Relaxed surfaces of KTe2La4P3 (R-3m)

Miller indices refer to the conventional cell with roughly a = 4.4 Å, c = 57.2 Å. A slab's termination, or an adsorbate's site, needn't be the most stable one. Unless it was free, the lattice is the bulk crystal's, which may come from another functional.

A (0001) slab (1 K, 4 La, 3 P and 2 Te atoms), relaxed in r2SCAN with the first 5 atoms held:
10
Lattice="4.4091 0 0 -2.2045 3.8184 0 0 0 32.1793" pbc="T T F"
La 0 0 13.184
P 0 2.546 14.899
La 2.205 1.273 16.613
P 0 0 18.331
La 0 2.546 20.052
Te 0 0 7.889
La 0 2.546 9.739
P 2.205 1.273 11.563
Te 2.205 1.273 22.071
K 0 0 24.221

A (1 0 -1 10) slab (4 K, 16 La, 12 P and 8 Te atoms), relaxed in r2SCAN with the first 20 atoms held:
40
Lattice="4.4091 0 0 0 22.8035 0 0 0 25.7288" pbc="T T F"
Te 0 19.096 11.007
La 2.205 21.405 10.988
P 0 0.739 11.084
La 2.205 2.875 11.181
P 0 5.008 11.28
K 2.205 16.41 11.28
La 2.205 7.141 11.379
P 0 9.277 11.477
La 2.205 11.415 11.572
Te 0 13.723 11.554
La 0 0.732 14.156
Te 2.205 21.228 14.175
P 2.205 2.87 14.252
La 0 5.006 14.349
P 2.205 7.139 14.449
K 0 18.541 14.449
La 0 9.272 14.548
P 2.205 11.408 14.645
La 0 13.546 14.741
Te 2.205 15.854 14.722
Te 2.205 17.086 7.538
K 0 14.31 7.93
La 0 19.308 7.884
P 2.205 21.52 8.041
La 0 0.796 8.15
P 2.205 2.951 8.234
La 0 5.026 8.35
Te 2.205 11.474 8.261
P 2.205 7.144 8.422
La 0 9.188 8.504
La 2.205 2.959 17.224
P 0 5.004 17.307
La 2.205 7.122 17.379
Te 0 0.674 17.468
P 0 9.196 17.495
La 2.205 11.352 17.579
P 0 13.431 17.688
La 2.205 15.642 17.845
K 2.205 20.641 17.799
Te 0 17.865 18.191

A (10-17) slab (6 K, 24 La, 18 P and 12 Te atoms), relaxed in r2SCAN with the first 26 atoms held:
60
Lattice="8.8182 0 0 -2.2045 20.9137 0 0 0 26.0037" pbc="T T F"
Te 2.205 19.843 11.138
Te 6.614 19.843 11.138
K 2.205 1.627 11.275
K 6.614 1.627 11.275
Te 0 4.324 11.411
Te 4.409 4.324 11.411
La 2.205 6.608 11.743
La 6.614 6.608 11.743
P 0 8.707 12.161
P 4.409 8.707 12.161
La 2.205 10.804 12.581
La 6.614 10.804 12.581
P 0 12.897 13.002
P 4.409 12.897 13.002
La 2.205 14.99 13.423
La 6.614 14.99 13.423
P 0 17.087 13.843
P 4.409 17.087 13.843
La 2.205 19.186 14.261
La 6.614 19.186 14.261
Te 2.205 0.556 14.592
Te 6.614 0.556 14.592
K 0 3.253 14.729
K 4.409 3.253 14.729
Te 2.205 5.95 14.866
Te 6.614 5.95 14.866
Te 6.606 3.096 7.531
Te 2.213 3.08 7.564
K -0.008 0.591 7.655
La 0.001 5.123 8.34
La 4.409 5.108 8.345
P 2.205 7.286 8.875
P 6.613 7.282 8.887
La 0.001 9.272 9.271
La 4.409 9.27 9.269
P 2.205 11.398 9.68
P 6.614 11.398 9.677
La -0.002 13.402 10.111
La 4.411 13.402 10.111
P 2.205 15.511 10.486
P 6.614 15.52 10.486
La 0.015 17.49 10.932
La 4.395 17.49 10.932
La 0.015 8.304 15.072
La 4.395 8.304 15.071
P 2.204 10.283 15.518
P 6.614 10.274 15.518
La -0.002 12.392 15.893
La 4.411 12.391 15.893
P 2.205 14.396 16.324
P 6.614 14.396 16.327
La 0.001 16.524 16.734
La 4.408 16.522 16.733
P 2.204 18.508 17.129
P 6.614 18.512 17.117
La 0 20.686 17.659
La 4.408 20.671 17.663
K 6.622 4.289 18.348
Te 4.4 1.8 18.439
Te 0.007 1.784 18.472
